Relaxed crystal structures

CsCoCl3 (P63/mmc), relaxed in r2SCAN:
{"group": "P6_3/mmc", "cell": {"a": 7.267, "c": 5.963}, "sites": [["Cs", "2d", "1/3", "2/3", 0.75], ["Co", "2a", 0, 0, 0], ["Cl", "6h", 0.1543, 0.3086, 0.25]]}

Cs2ZnCo2S4 (P42/nnm), relaxed in r2SCAN:
{"group": "P4_2/nnm", "origin": 1, "cell": {"a": 5.664, "c": 13.898}, "sites": [["Cs", "4f", 0.75, 0.75, 0.75], ["Zn", "2a", 0, 0, 0], ["Co", "4c", 0, 0.5, 0], ["S", "8m", 0.2469, 0.2469, 0.0884]]}

CsCo2ClF5 (Cc), relaxed in r2SCAN:
{"group": "Cc", "cell": {"a": 10.433, "b": 10.78, "c": 7.507, "beta": 133.68}, "sites": [["Cs", "4a", 0.343, 0.865, 0.85], ["Co", "4a", 0.0334, 0.7451, 0.0624], ["Co", "4a", 0.7684, 0.0078, 0.534], ["Cl", "4a", 0.0131, 0.8898, 0.8187], ["F", "4a", 0.0765, 0.617, 0.2845], ["F", "4a", 0.9513, 0.8563, 0.167], ["F", "4a", 0.7543, 0.063, 0.7737], ["F", "4a", 0.7801, 0.6931, 0.8186], ["F", "4a", 0.5871, 0.879, 0.4344]]}

CsCo2O(BO3) (P-62c), relaxed in r2SCAN:
{"group": "P-62c", "cell": {"a": 5.033, "c": 10.698}, "sites": [["Cs", "2d", "2/3", "1/3", 0.25], ["Co", "4f", "1/3", "2/3", 0.0772], ["B", "2a", 0, 0, 0], ["O", "6g", 0.2749, 0, 0], ["O", "2c", "1/3", "2/3", 0.25]]}
